Relaxed structures from a DFT study of these cases:
- H2 adsorbed on a full inhibitor layer of pivalic acid (bound by tBuCOOH + OH* → C5H9O2* + H2O; 0.7 per nm²) on methylated amorphous SiO2 (a model of SiOCH), with 2.8 Si-CH3 and 1.4 OH per nm²
- the reaction C5H9O2* + H2 → tBuCOOH + H* at a full inhibitor layer of pivalic acid (bound by tBuCOOH + OH* → C5H9O2* + H2O; 0.7 per nm²) on methylated amorphous SiO2 (a model of SiOCH), with 2.8 Si-CH3 and 1.4 OH per nm²

They can include metastable forms and reference structures, such as a clean host or a free molecule. Learned potentials proposed many of the starting structures, and made any amorphous part.

A slab (C9H28O57Si29), relaxed in r2SCAN+rVV10 with the first 34 atoms held:
123
Lattice="12.0481 0 0 -0.1842 12.0409 0 0 0 30" pbc="T T F"
H 6.495 8.504 6
H 1.397 2.37 6.221
H 5.891 4.253 6.189
H 11.44 11.547 6.235
O 0.269 11.591 6.618
O 0.771 2.226 6.933
O 8.161 3.645 7.092
H 10.633 4.226 7.212
Si 6.606 3.958 7.436
Si 6.571 8.685 7.449
Si 0.771 0.764 7.654
O 7.192 10.182 7.744
H 2.94 4.14 7.884
Si 9.444 3.98 8.027
O 5.941 2.668 8.148
O 7.549 7.546 8.092
O 5.076 8.57 8.086
O 2.237 0.405 8.21
O 6.488 5.182 8.481
O 9.145 0.083 8.704
O 11.695 0.874 8.784
O 9.067 5.368 8.81
O 3.884 10.753 8.875
O 9.703 2.679 8.951
Si 7.654 6.183 8.968
Si 7.948 10.878 9.001
Si 3.326 0.06 9.346
Si 10.2 1.178 9.301
Si 4.285 9.267 9.312
O 8.806 9.659 9.647
O 2.968 8.441 9.835
O 6.863 11.426 10.101
O 5.329 9.28 10.562
O 2.308 11.819 10.685
Si 3.012 4.297 9.332
O 3.006 5.892 9.466
O 4.475 1.163 9.659
Si 5.365 2.515 9.668
O 4.383 3.746 9.99
O 1.801 3.598 10.156
O 7.305 6.457 10.517
Si 2.85 7.023 10.579
O 6.538 2.629 10.805
O 10.321 1.09 10.906
Si 9.2 9.477 11.213
O 1.41 6.793 11.294
O 10.679 10.012 11.485
O 11.731 3.259 11.554
O 4.139 7.028 11.576
Si 1.305 3.309 11.674
O 9.016 7.963 11.718
Si 7.089 11.465 11.715
Si 10.47 2.334 11.929
O 9.041 3.154 11.879
Si 4.97 8.397 11.919
Si 7.576 2.412 12.033
Si 7.674 7.086 11.951
Si 2.002 0.287 12.136
O 7.93 0.846 12.063
O 8.176 10.352 12.097
O 1.969 1.923 12.216
O 0.306 11.82 12.277
O 6.411 7.96 12.517
O 1.689 4.572 12.648
O 5.861 11.265 12.745
Si 1.16 6.119 12.755
Si 11.448 10.603 12.774
O 3.988 9.226 12.889
O 8.005 5.959 13.035
O 2.756 11.584 13.219
O 0.282 9.356 13.293
O 10.757 1.818 13.428
O 11.697 6.126 13.356
O 7.064 2.762 13.533
H 9.208 3.886 13.738
O 1.929 7.165 13.749
O 10.407 11.232 13.878
Si 3.35 10.273 13.959
Si 1.138 8.476 14.352
Si 5.95 11.249 14.41
Si 10.282 0.681 14.464
O 9.169 4.272 14.623
Si 8.502 5.766 14.575
H 7.031 9.117 14.728
H 8.262 10.37 14.713
O 8.749 0.995 14.817
O 6.202 0.734 14.928
Si 7.357 1.864 14.899
Si 11.303 6.479 14.935
O 2.268 9.489 14.894
O 9.711 6.799 14.964
O 4.521 10.715 14.956
O 1.043 0.49 15.091
C 7.259 10.133 15.055
H 6.228 5.461 15.427
O 0.058 7.852 15.387
H 11.43 4.161 15.745
C 7.099 6.045 15.727
H 6.82 7.1 15.701
O 11.046 0.831 15.929
C 0.33 0.615 16.057
H 0.885 5.056 16.054
C 11.842 5.121 16.056
H 7.239 10.154 16.147
C 7.242 2.764 16.493
H 6.333 3.363 16.548
H 8.102 3.399 16.686
H 7.353 5.795 16.757
H 2.465 11.564 16.995
H 2.775 1.277 17.078
H 11.526 5.319 17.082
H 7.182 2.003 17.275
C 2.305 0.405 17.534
C 0.783 0.516 17.498
H 0.262 10.4 17.525
H 0.736 2.665 17.857
C -0.04 11.287 18.086
H 10.92 11.352 18.076
C 0.308 1.75 18.273
H 11.27 1.838 18.253
H 2.639 0.332 18.571
H 0.293 11.166 19.119
H 0.631 1.667 19.313

A slab (C9H30O57Si29), relaxed in r2SCAN+rVV10 with the first 34 atoms held:
125
Lattice="12.0481 0 0 -0.1842 12.0409 0 0 0 30" pbc="T T F"
H 6.495 8.504 6
H 1.397 2.37 6.221
H 5.891 4.253 6.189
H 11.44 11.547 6.235
O 0.269 11.591 6.618
O 0.771 2.226 6.933
O 8.161 3.645 7.092
H 10.633 4.226 7.212
Si 6.606 3.958 7.436
Si 6.571 8.685 7.449
Si 0.771 0.764 7.654
O 7.192 10.182 7.744
H 2.94 4.14 7.884
Si 9.444 3.98 8.027
O 5.941 2.668 8.148
O 7.549 7.546 8.092
O 5.076 8.57 8.086
O 2.237 0.405 8.21
O 6.488 5.182 8.481
O 9.145 0.083 8.704
O 11.695 0.874 8.784
O 9.067 5.368 8.81
O 3.884 10.753 8.875
O 9.703 2.679 8.951
Si 7.654 6.183 8.968
Si 7.948 10.878 9.001
Si 3.326 0.06 9.346
Si 10.2 1.178 9.301
Si 4.285 9.267 9.312
O 8.806 9.659 9.647
O 2.968 8.441 9.835
O 6.863 11.426 10.101
O 5.329 9.28 10.562
O 2.308 11.819 10.685
Si 3.012 4.298 9.33
O 3.008 5.893 9.464
O 4.476 1.163 9.659
Si 5.365 2.515 9.668
O 4.382 3.746 9.989
O 1.799 3.602 10.153
O 7.305 6.455 10.518
Si 2.85 7.022 10.577
O 6.536 2.629 10.81
O 10.322 1.091 10.905
Si 9.196 9.477 11.214
O 1.41 6.792 11.292
O 10.672 10.014 11.492
O 11.73 3.262 11.552
O 4.138 7.028 11.576
Si 1.304 3.31 11.671
O 9.015 7.962 11.718
Si 7.088 11.467 11.715
Si 10.468 2.337 11.926
O 9.04 3.158 11.873
Si 4.97 8.396 11.918
Si 7.577 2.411 12.034
Si 7.673 7.084 11.951
Si 1.998 0.289 12.135
O 7.935 0.846 12.061
O 8.169 10.349 12.098
O 1.969 1.924 12.209
O 0.303 11.82 12.271
O 6.41 7.958 12.516
O 1.69 4.572 12.648
O 5.857 11.277 12.744
Si 1.161 6.118 12.752
Si 11.448 10.604 12.777
O 3.991 9.227 12.891
O 8.003 5.959 13.038
O 2.75 11.581 13.218
O 0.282 9.355 13.293
O 10.75 1.822 13.425
O 11.697 6.124 13.353
O 7.074 2.755 13.54
H 9.209 3.887 13.732
O 1.929 7.164 13.747
O 10.419 11.235 13.891
Si 3.349 10.273 13.957
Si 1.137 8.475 14.351
Si 5.946 11.252 14.41
Si 10.293 0.686 14.469
O 9.176 4.272 14.618
Si 8.504 5.764 14.576
H 7.02 9.113 14.698
H 8.253 10.364 14.724
O 8.758 0.983 14.827
O 6.209 0.732 14.937
Si 7.368 1.859 14.907
Si 11.304 6.474 14.931
O 2.267 9.489 14.892
O 1.055 0.646 15.018
O 9.713 6.798 14.965
C 7.245 10.122 15.046
O 4.514 10.726 14.956
H 6.232 5.458 15.433
O 0.058 7.848 15.385
H 11.436 4.157 15.739
C 7.104 6.038 15.734
H 6.826 7.094 15.717
O 11.075 0.883 15.923
C 0.375 0.819 16.001
H 0.889 5.054 16.052
C 11.846 5.116 16.052
H 7.212 10.123 16.138
C 7.261 2.759 16.501
H 6.353 3.356 16.569
H 10.216 9.404 16.582
H 2.965 1.099 16.657
H 8.123 3.393 16.688
H 7.359 5.78 16.762
H 2.187 2.647 17.01
H 9.876 9.916 17
H 11.527 5.314 17.078
H 1.62 10.968 17.22
C 2.293 1.613 17.345
H 7.211 1.996 17.281
C 0.932 0.917 17.409
H -0.017 10.969 17.903
C 0.934 11.503 17.879
H 11.849 2.677 18.004
H 2.744 1.619 18.339
H 11.076 1.149 18.438
C -0.013 1.659 18.352
H 1.352 11.506 18.888
H 0.439 1.716 19.343

A slab (C9H28O57Si29), relaxed in r2SCAN+rVV10 with the first 34 atoms held:
123
Lattice="12.0481 0 0 -0.1842 12.0409 0 0 0 30" pbc="T T F"
H 6.495 8.504 6
H 1.397 2.37 6.221
H 5.891 4.253 6.189
H 11.44 11.547 6.235
O 0.269 11.591 6.618
O 0.771 2.226 6.933
O 8.161 3.645 7.092
H 10.633 4.226 7.212
Si 6.606 3.958 7.436
Si 6.571 8.685 7.449
Si 0.771 0.764 7.654
O 7.192 10.182 7.744
H 2.94 4.14 7.884
Si 9.444 3.98 8.027
O 5.941 2.668 8.148
O 7.549 7.546 8.092
O 5.076 8.57 8.086
O 2.237 0.405 8.21
O 6.488 5.182 8.481
O 9.145 0.083 8.704
O 11.695 0.874 8.784
O 9.067 5.368 8.81
O 3.884 10.753 8.875
O 9.703 2.679 8.951
Si 7.654 6.183 8.968
Si 7.948 10.878 9.001
Si 3.326 0.06 9.346
Si 10.2 1.178 9.301
Si 4.285 9.267 9.312
O 8.806 9.659 9.647
O 2.968 8.441 9.835
O 6.863 11.426 10.101
O 5.329 9.28 10.562
O 2.308 11.819 10.685
Si 3.014 4.296 9.332
O 3.008 5.891 9.466
O 4.475 1.163 9.659
Si 5.366 2.514 9.667
O 4.385 3.746 9.991
O 1.804 3.596 10.157
O 7.304 6.456 10.516
Si 2.849 7.023 10.578
O 6.54 2.626 10.803
O 10.321 1.091 10.906
Si 9.198 9.477 11.214
O 1.408 6.791 11.289
O 10.674 10.015 11.491
O 11.73 3.26 11.551
O 4.137 7.028 11.577
Si 1.304 3.309 11.674
O 9.016 7.963 11.717
Si 7.088 11.465 11.715
Si 10.471 2.334 11.93
O 9.041 3.153 11.883
Si 4.969 8.397 11.919
Si 7.576 2.41 12.033
Si 7.673 7.085 11.95
Si 1.999 0.286 12.135
O 7.932 0.845 12.067
O 8.17 10.348 12.098
O 1.966 1.923 12.221
O 0.302 11.823 12.275
O 6.41 7.957 12.516
O 1.684 4.573 12.649
O 5.858 11.271 12.744
Si 1.154 6.12 12.751
Si 11.442 10.609 12.78
O 3.99 9.229 12.89
O 8.006 5.958 13.034
O 2.755 11.584 13.218
O 0.276 9.363 13.301
O 10.765 1.821 13.429
O 11.691 6.127 13.352
O 7.057 2.763 13.531
H 9.201 3.885 13.747
O 1.923 7.166 13.745
O 10.394 11.24 13.878
Si 3.349 10.273 13.96
Si 1.135 8.477 14.353
Si 5.948 11.251 14.409
Si 10.281 0.689 14.467
O 9.155 4.271 14.632
Si 8.497 5.769 14.576
H 7.063 9.127 14.667
O 8.752 1.014 14.825
H 8.266 10.402 14.755
O 6.205 0.734 14.93
Si 7.352 1.872 14.901
Si 11.301 6.479 14.932
O 2.272 9.482 14.893
O 9.709 6.798 14.967
C 7.256 10.131 15.049
O 4.52 10.719 14.956
O 1.015 0.326 15.108
H 6.221 5.474 15.422
O 0.058 7.85 15.388
C 7.091 6.061 15.719
H 6.812 7.116 15.677
H 11.398 4.167 15.764
O 11.051 0.847 15.93
H 0.888 5.025 15.995
C 11.848 5.119 16.045
C 0.32 0.56 16.066
H 7.197 10.101 16.14
C 7.218 2.776 16.489
H 6.313 3.384 16.524
H 8.079 3.405 16.695
H 7.338 5.825 16.754
H 2.868 0.9 16.954
H 11.585 5.337 17.083
H 2.258 11.243 17.122
H 7.135 2.02 17.274
C 2.273 0.196 17.537
C 0.791 0.562 17.505
H 1.13 2.715 17.54
H -0.113 10.572 17.847
C 0.566 1.962 18.093
H 11.56 2.236 18.073
C 11.83 11.568 18.284
H 10.774 11.833 18.296
H 2.628 0.208 18.569
H 0.91 1.973 19.13
H 0.143 11.527 19.313
